Relaxed structures from a DFT study of Mg on Hf's site next to interstitial Cu in HfO2 (P21/c)

They can include metastable forms and reference structures, such as a clean host or a free molecule. Learned potentials proposed many of the starting structures, and made any amorphous part.

A periodic cell (CuHf47MgO96, charge +1), relaxed in r2SCAN:
145
Lattice="-4.2421 10.3633 -5.2226 4.2421 10.3633 5.2226 11.0983 -5.1817 -5.2226" pbc="T T T"
Hf 7.757 7.577 -8.934
O 6.244 6.411 -7.994
O 6.752 9.137 -7.787
O 6.67 3.923 -7.716
Mg 5.289 7.932 -7.061
O 8.447 1.757 -7.003
O 8.511 6.918 -7.031
O 3.383 6.971 -6.897
Hf 5.104 2.81 -6.746
Hf -0.03 7.986 -6.742
Hf 7.313 0.212 -6.316
Hf 2.144 5.329 -6.336
Hf 7.29 5.455 -6.323
Hf 7.306 10.537 -6.33
Hf 2.172 10.598 -6.308
O 9.061 -0.826 -6.082
O -1.187 9.511 -6.05
O 9.063 9.512 -6.05
O 3.909 4.34 -6.029
O 9.012 4.342 -6.023
O 3.925 9.362 -6.019
O 10.855 -3.841 -5.359
O 5.735 1.336 -5.329
O 10.854 1.351 -5.316
O 0.613 6.502 -5.286
O 5.748 6.55 -5.327
O 10.853 6.522 -5.328
Cu 3.545 7.759 -5.269
O 0.636 11.699 -5.344
O 5.726 11.696 -5.334
O 10.857 11.709 -5.339
O 6.237 3.843 -5.111
O 1.097 9.016 -5.089
O 6.316 9.132 -5.029
O 2.993 6.196 -4.468
O 8.054 0.863 -4.42
O 8.053 6.071 -4.411
O -2.175 11.231 -4.433
O 2.96 11.203 -4.427
O 8.075 11.254 -4.422
Hf 9.783 -0.225 -4.131
Hf 4.747 4.957 -4.147
Hf 9.758 4.978 -4.123
Hf -0.492 10.166 -4.14
Hf 4.757 10.213 -4.137
Hf 9.775 10.153 -4.14
Hf 9.792 15.34 -4.13
Hf 6.891 2.352 -3.705
Hf 11.985 2.375 -3.689
Hf 11.97 7.547 -3.695
Hf 6.873 7.587 -3.734
Hf 1.771 12.731 -3.707
Hf 6.918 12.743 -3.708
Hf 11.976 12.748 -3.701
Hf 1.518 7.558 -3.587
O 3.472 8.555 -3.606
O 8.605 -1.726 -3.511
O 3.468 3.531 -3.427
O 8.594 3.455 -3.416
O -1.613 8.62 -3.424
O 8.607 8.647 -3.419
O -1.588 13.8 -3.443
O 3.495 13.806 -3.437
O 8.611 13.827 -3.413
O 5.302 1.266 -2.72
O 10.404 1.266 -2.715
O 0.101 6.398 -2.675
O 5.29 6.44 -2.725
O 10.406 6.438 -2.712
O 0.206 11.601 -2.726
O 5.329 11.634 -2.722
O 10.41 11.62 -2.723
O 5.342 16.791 -2.692
O 5.799 -1.25 -2.483
O 0.681 3.923 -2.517
O 5.814 3.927 -2.51
O 10.909 3.935 -2.487
O 0.656 9.089 -2.468
O 5.714 9.113 -2.488
O 10.915 9.103 -2.497
O 0.707 14.283 -2.504
O 5.792 14.28 -2.509
O 2.508 1.741 -1.813
O 7.643 1.666 -1.803
O 12.723 1.734 -1.801
O 2.472 6.903 -1.84
O 7.596 6.929 -1.799
O 12.713 6.915 -1.781
O 2.505 12.082 -1.808
O 7.617 12.098 -1.793
O 2.506 17.268 -1.791
Hf -0.898 2.804 -1.528
Hf 4.221 2.832 -1.533
Hf 9.356 2.807 -1.529
Hf 4.235 7.938 -1.509
Hf -0.958 8.003 -1.464
Hf 9.329 7.989 -1.526
Hf -0.878 13.174 -1.526
Hf 4.21 13.16 -1.535
Hf 1.319 0.222 -1.106
Hf 1.306 5.377 -1.06
Hf 6.46 5.401 -1.091
Hf 11.552 5.4 -1.067
Hf 1.322 10.581 -1.073
Hf 6.441 10.586 -1.081
Hf 1.314 15.759 -1.089
O 3.056 9.483 -0.881
O 3.051 4.332 -0.814
O 8.169 4.317 -0.817
O 13.278 4.331 -0.81
O 8.154 9.503 -0.807
O 3.055 14.681 -0.819
O 4.869 6.521 -0.117
O 9.98 6.527 -0.099
O 4.869 11.708 -0.118
O 0.256 3.847 0.079
O 5.364 3.845 0.102
O 10.477 3.843 0.113
O 0.231 9.042 0.127
O 5.356 9.02 0.111
O 10.467 9.034 0.116
O 0.259 14.21 0.113
O 5.376 14.231 0.103
O 0.257 19.4 0.108
O 2.07 6.047 0.809
O 7.18 6.041 0.816
O 2.066 11.213 0.804
O 7.179 11.237 0.815
O 2.046 16.394 0.828
O 12.27 6.03 0.883
Hf 3.793 4.96 1.092
Hf 8.911 4.972 1.081
Hf 3.792 10.142 1.077
Hf 8.896 10.154 1.088
Hf 3.741 15.295 1.089
Hf 6.006 7.558 1.531
Hf 11.144 7.616 1.522
Hf 6.006 12.749 1.526
O 2.621 8.635 1.781
O 7.738 8.628 1.804
O 2.614 13.773 1.778
O 4.439 6.434 2.498
O 4.439 11.613 2.482
O 4.927 9.105 2.717
Hf 3.339 7.992 3.697

A periodic cell (CuHf47MgO96, net moment 1 μB), relaxed in r2SCAN:
145
Lattice="-4.2421 10.3633 -5.2226 4.2421 10.3633 5.2226 11.0983 -5.1817 -5.2226" pbc="T T T"
Hf 7.713 7.596 -8.947
O 6.164 6.446 -7.91
O 6.648 3.937 -7.699
O 6.675 9.102 -7.725
O 8.504 1.745 -7.024
O 8.502 6.847 -7.028
O 3.358 6.927 -7.016
Hf -0.004 8.001 -6.755
Hf 5.069 8.014 -6.75
Hf 5.07 2.797 -6.749
Hf 7.318 0.226 -6.323
Hf 2.187 5.404 -6.31
Hf 2.199 10.573 -6.326
Hf 7.316 10.575 -6.305
Hf 7.129 5.399 -6.215
O -1.186 9.499 -6.151
O 9.022 4.382 -6.123
O 3.954 9.54 -6.059
O 9.043 -0.853 -6.049
O 3.93 4.34 -6.038
O 9.033 9.473 -6.034
O 0.689 11.732 -5.378
O 10.852 -3.835 -5.314
O 5.747 1.347 -5.344
O 10.87 1.325 -5.334
O 0.606 6.51 -5.338
O 10.838 6.516 -5.331
O 5.671 6.552 -5.295
O 5.749 11.707 -5.339
O 10.86 11.697 -5.333
O 1.197 9.007 -5.181
O 6.205 3.864 -5.088
O 6.244 9.032 -5.109
Mg -0.298 10.198 -4.475
O 8.049 0.864 -4.418
O 2.9 6.035 -4.397
O 8.013 6.044 -4.409
O -2.179 11.212 -4.363
O 2.954 11.22 -4.417
O 8.055 11.221 -4.406
Hf 9.765 -0.209 -4.144
Hf 4.597 4.97 -4.095
Hf 9.772 4.995 -4.125
Hf 4.661 10.149 -4.135
Hf 9.78 10.144 -4.138
Hf 9.768 15.33 -4.131
Hf 6.872 2.372 -3.694
Hf 11.989 2.371 -3.694
Hf 1.734 7.612 -3.714
Hf 6.863 7.577 -3.668
Hf 12 7.551 -3.704
Hf 1.742 12.694 -3.705
Hf 6.868 12.737 -3.703
Hf 12.014 12.742 -3.692
O 8.604 3.461 -3.468
O 8.606 -1.732 -3.439
O 3.474 3.437 -3.422
O 3.509 8.619 -3.441
O 8.603 8.63 -3.425
O -1.598 8.705 -3.416
O -1.638 13.812 -3.415
O 3.481 13.802 -3.429
O 8.598 13.809 -3.43
O 5.303 1.253 -2.742
O 10.417 1.253 -2.727
O 0.179 6.432 -2.723
O 5.303 6.428 -2.704
O 10.411 6.438 -2.725
O 0.19 11.59 -2.708
O 5.307 11.611 -2.723
O 10.429 11.628 -2.729
O 5.311 16.788 -2.732
Cu -1.925 10.416 -2.647
O 5.811 -1.251 -2.54
O 0.685 3.925 -2.501
O 5.788 3.919 -2.49
O 10.905 3.934 -2.496
O 5.801 9.105 -2.491
O 10.914 9.114 -2.511
O 0.687 14.291 -2.496
O 5.795 14.282 -2.498
O 0.78 9.009 -2.409
O 2.481 1.746 -1.765
O 7.624 1.738 -1.819
O 12.727 1.726 -1.794
O 2.523 6.883 -1.806
O 7.61 6.92 -1.782
O 12.722 6.913 -1.795
O 2.508 12.07 -1.804
O 7.601 12.097 -1.792
O 2.507 17.268 -1.809
Hf -0.886 2.802 -1.528
Hf 4.232 2.797 -1.51
Hf 9.34 2.809 -1.532
Hf -0.815 7.953 -1.532
Hf 4.215 7.982 -1.52
Hf 9.34 7.998 -1.522
Hf -0.835 13.182 -1.526
Hf 4.214 13.165 -1.53
Hf 1.358 0.183 -1.078
Hf 1.352 5.397 -1.097
Hf 6.435 5.391 -1.079
Hf 11.553 5.398 -1.081
Hf 1.32 10.557 -1.118
Hf 6.43 10.575 -1.079
Hf 1.34 15.776 -1.093
O 3.057 4.314 -0.805
O 8.171 4.323 -0.828
O 13.282 4.321 -0.807
O 3.062 9.497 -0.809
O 8.174 9.524 -0.834
O 3.047 14.676 -0.811
O 4.866 6.519 -0.101
O 9.984 6.52 -0.115
O 4.861 11.696 -0.107
O 10.475 3.848 0.113
O 0.246 3.853 0.105
O 5.359 3.856 0.126
O 0.193 9.027 0.129
O 5.367 9.029 0.118
O 10.484 9.032 0.09
O 0.259 14.208 0.105
O 5.363 14.201 0.112
O 0.25 19.393 0.128
O 2.066 6.043 0.816
O 7.171 6.024 0.817
O 12.292 6.041 0.819
O 2.051 11.212 0.813
O 7.17 11.215 0.827
O 2.081 16.43 0.812
Hf 3.792 4.963 1.094
Hf 8.892 4.952 1.091
Hf 3.782 10.144 1.089
Hf 8.903 10.142 1.078
Hf 3.803 15.325 1.082
Hf 6.013 7.553 1.52
Hf 11.107 7.557 1.514
Hf 5.992 12.726 1.534
O 7.759 8.595 1.744
O 2.606 8.633 1.803
O 2.62 13.812 1.792
O 4.429 6.435 2.505
O 4.427 11.61 2.508
O 4.919 9.1 2.727
Hf 3.355 7.987 3.703

A periodic cell (CuHf47MgO96, charge -1), relaxed in r2SCAN:
145
Lattice="-4.2421 10.3633 -5.2226 4.2421 10.3633 5.2226 11.0983 -5.1817 -5.2226" pbc="T T T"
Hf 7.74 7.558 -8.942
O 6.169 6.437 -7.935
O 6.648 3.929 -7.707
O 6.661 9.126 -7.725
O 8.506 1.729 -7.022
O 3.366 6.922 -7.021
O 8.42 6.988 -6.935
Hf -0.008 7.994 -6.758
Hf 5.091 8.003 -6.753
Hf 5.085 2.801 -6.749
Hf 7.32 0.229 -6.322
Hf 2.192 5.405 -6.307
Hf 7.215 5.392 -6.262
Hf 2.189 10.564 -6.311
Hf 7.315 10.583 -6.308
O -1.208 9.486 -6.183
O 3.947 9.519 -6.051
O 9.044 -0.856 -6.044
O 3.925 4.333 -6.042
O 8.992 4.307 -6.015
O 9.057 9.541 -6.036
O 0.671 11.724 -5.366
O 10.815 -3.84 -5.329
O 5.744 1.34 -5.339
O 10.871 1.332 -5.337
O 0.605 6.505 -5.34
O 5.7 6.536 -5.317
O 10.832 6.52 -5.314
O 5.745 11.701 -5.334
O 10.864 11.706 -5.335
O 1.17 9.004 -5.176
O 6.21 3.854 -5.096
O 6.248 9.03 -5.111
Mg -0.39 10.162 -4.497
O 8.05 0.864 -4.412
O 2.914 6.043 -4.408
O 8.017 6.027 -4.383
O -2.192 11.249 -4.424
O 2.95 11.215 -4.411
O 8.047 11.225 -4.395
Hf 9.776 -0.212 -4.141
Hf 4.622 4.973 -4.117
Hf 9.763 4.97 -4.108
Hf 4.661 10.141 -4.137
Hf 9.787 10.169 -4.128
Hf 9.775 15.328 -4.134
Hf 6.869 2.368 -3.692
Hf 11.987 2.373 -3.699
Hf 11.993 7.548 -3.699
Hf 1.728 7.606 -3.712
Hf 6.876 7.566 -3.686
Hf 1.734 12.69 -3.701
Hf 6.869 12.739 -3.696
Hf 12.057 12.777 -3.686
O 8.605 -1.734 -3.44
O 3.482 3.446 -3.429
O 8.593 3.451 -3.422
O 3.509 8.616 -3.44
O 8.614 8.629 -3.437
O -1.587 8.674 -3.413
O -1.627 13.812 -3.403
O 3.477 13.796 -3.432
O 8.593 13.813 -3.427
O 5.301 1.249 -2.738
O 10.413 1.264 -2.727
O 0.19 6.422 -2.724
O 5.311 6.43 -2.715
O 10.411 6.439 -2.713
O 0.19 11.596 -2.682
O 5.305 11.609 -2.723
O 10.429 11.633 -2.721
O 5.311 16.787 -2.73
O 5.807 -1.254 -2.535
O 0.686 3.92 -2.499
O 5.791 3.92 -2.489
O 10.901 3.93 -2.487
O 5.804 9.104 -2.497
O 10.917 9.116 -2.505
Cu -1.596 10.603 -2.461
O 0.688 14.293 -2.492
O 5.788 14.282 -2.496
O 0.816 8.998 -2.396
O 2.494 1.745 -1.799
O 7.614 1.728 -1.803
O 12.719 1.739 -1.793
O 2.535 6.869 -1.808
O 7.609 6.926 -1.779
O 12.718 6.913 -1.793
O 2.507 12.066 -1.804
O 7.601 12.101 -1.788
O 2.506 17.26 -1.814
Hf -0.838 7.99 -1.552
Hf -0.887 2.803 -1.524
Hf 4.231 2.798 -1.512
Hf 9.331 2.802 -1.521
Hf 4.218 7.98 -1.528
Hf 9.342 7.996 -1.524
Hf -0.864 13.202 -1.499
Hf 4.21 13.163 -1.529
Hf 1.35 0.211 -1.075
Hf 1.343 5.399 -1.095
Hf 6.436 5.394 -1.082
Hf 11.55 5.397 -1.078
Hf 1.318 10.551 -1.102
Hf 6.433 10.576 -1.086
Hf 1.334 15.775 -1.089
O 3.052 4.305 -0.799
O 8.167 4.324 -0.821
O 13.273 4.317 -0.811
O 3.071 9.498 -0.807
O 8.179 9.527 -0.841
O 3.046 14.672 -0.814
O 4.867 6.518 -0.106
O 9.977 6.518 -0.11
O 4.865 11.696 -0.11
O 0.252 3.842 0.112
O 10.468 3.845 0.118
O 5.361 3.852 0.127
O 0.213 9.039 0.138
O 5.373 9.028 0.113
O 10.483 9.028 0.094
O 0.255 14.212 0.115
O 5.361 14.204 0.111
O 0.246 19.4 0.117
O 2.067 6.043 0.819
O 7.166 6.02 0.819
O 12.285 6.035 0.82
O 2.058 11.217 0.816
O 7.172 11.212 0.82
O 2.075 16.412 0.81
Hf 3.791 4.957 1.097
Hf 8.889 4.952 1.095
Hf 3.788 10.142 1.09
Hf 8.904 10.139 1.077
Hf 3.798 15.324 1.085
Hf 6.008 7.554 1.519
Hf 11.112 7.555 1.517
Hf 6.001 12.73 1.527
O 7.763 8.585 1.732
O 2.605 8.636 1.798
O 2.617 13.809 1.793
O 4.425 6.435 2.502
O 4.43 11.615 2.503
O 4.913 9.098 2.716
Hf 3.357 7.99 3.703
